Relaxed surfaces of Ti3B4Zn (P-6m2)

Miller indices refer to the conventional cell with roughly a = 3.0 Å, c = 10.6 Å. A slab's termination, or an adsorbate's site, needn't be the most stable one. Unless it was free, the lattice is the bulk crystal's, which may come from another functional.

A (0001) slab with CO added as an adsorbate (B12COTi9Zn3), relaxed in RPBE with the first 12 atoms held:
26
Lattice="0 5.27 0 -4.5639 2.635 0 0 0 23.3889" pbc="T T F"
Zn -3.043 1.757 6.186
Zn 0 1.757 6.186
Zn -1.521 4.392 6.186
Ti 0 0 8.39
Ti -1.521 2.635 8.39
Ti -3.043 5.27 8.39
B -1.521 0.878 9.953
B -3.043 1.757 9.962
B 0 1.757 9.962
B -3.043 3.513 9.953
B 0 3.513 9.953
B -1.521 4.392 9.962
Ti -0.002 0.006 11.608
Ti -1.523 2.634 11.599
Ti -3.038 5.265 11.608
B -4.563 6.149 13.179
B -3.047 7.024 13.229
B -1.526 0.883 13.257
B -3.041 3.507 13.258
B -4.563 4.396 13.252
B -1.517 4.391 13.252
Ti -3.082 5.302 14.802
Ti -4.556 7.854 14.802
Ti -1.456 2.673 14.87
C -0.09 3.463 16.085
O -3.511 6.758 16.348
